Orthorhombic FeBi2 from first principles

FeBi2 was derived from MnSb2 (Pnnm; itself a constructed crystal) by replacing Sb by As, then replacing Mn by Fe, then replacing As by Bi.

Structure relaxed by r2SCAN in our DFT code. Also run on that structure: PBEsol+SOC (VASP). Relaxed separately: PBEsol (our DFT code) and the machine-learned potential MACE-MPA-0.

Computing times, on virtual CPUs of a shared Intel Xeon server
Method | k-points | One run
r2SCAN (our DFT code) | 6×6×12 | 2.4 min on 4 CPUs
PBEsol (our DFT code) | 6×6×12 | 2.6 min on 2 CPUs
PBEsol+SOC (VASP) | 6×6×12 | not given
r2SCAN+rVV10 (VASP) | 6×6×12 | not given
HSE06 (our DFT code) | 6×6×11 | 4.7 min on 16 CPUs
MACE-MPA-0 | n/a | under 1 s on 1 CPU
PBEsol+DMFT (w2dynamics) | 10×6×6 | not given
One run is the wall time to compute the 6-atom cell from scratch, at fixed geometry with those k-points, plus any analysis of its bands, orbitals and charges, which differs between methods. DMFT's k-points and times are for primitive cells, which can have fewer atoms, and one run covers its bands and all the iterations of its loop.

r2SCAN tends to overstate a metal's moments. The density of states is a broadened average over interpolated bands, and can be 20% or more from the value at the Fermi level itself. Bulk FeBi2 was computed with parallel spins. At its relaxed geometry under PBEsol, the lower of two antiparallel starts ends within 15 meV per magnetic atom, so the true order is left open. That test may not hold for r2SCAN, which finds much larger moments.

The crystal is orthorhombic (Pnnm). Its primitive cell in extended XYZ format, in Å:
6
Lattice="5.9055 0 0 0 6.8848 0 0 0 3.7298" pbc="T T T"
Fe 0 0 0
Fe 2.953 3.442 1.865
Bi 1.211 2.456 0
Bi 4.695 4.428 0
Bi 4.163 0.986 1.865
Bi 1.742 5.899 1.865

At 0 K, r2SCAN finds no imaginary vibration at the zone centre, though the hybrid HSE06 in our DFT code finds it unstable, with imaginary vibration at the zone centre (down to 83i cm⁻¹). In r2SCAN it is unstable against its elements.

Property | r2SCAN | PBEsol | PBEsol+SOC | MACE-MPA-0
Formation energy (eV/atom) | 0.312 | 0.225 | n/a | 0.258
Spin moment per atom (μB) | 0.73 | 0.38 | 0.58 | n/a
Volume per atom (Å³) | 25.27 | 22.58 | n/a | 24.43
Bulk modulus (GPa) | n/a | 76 | n/a | 53
Density of states at E_F (states/eV per atom) | 0.48 | 0.82 | 1.00 | n/a
Shear modulus (GPa) | n/a | 45 | n/a | 29
Debye temperature from elasticity (K) | n/a | 231 | n/a | 189

It has no band gap in r2SCAN. Dynamical mean-field theory (PBEsol+DMFT in w2dynamics; U = 6.6 eV and J = 0.82 eV on Fe d) describes the paramagnet at 600 K. Such results depend on U and J. The paramagnet is a metal whose quasiparticles are damped, so its mass enhancement is rough. It has a mass enhancement of 3.8 and unscreened d moments of up to 1.7 μB.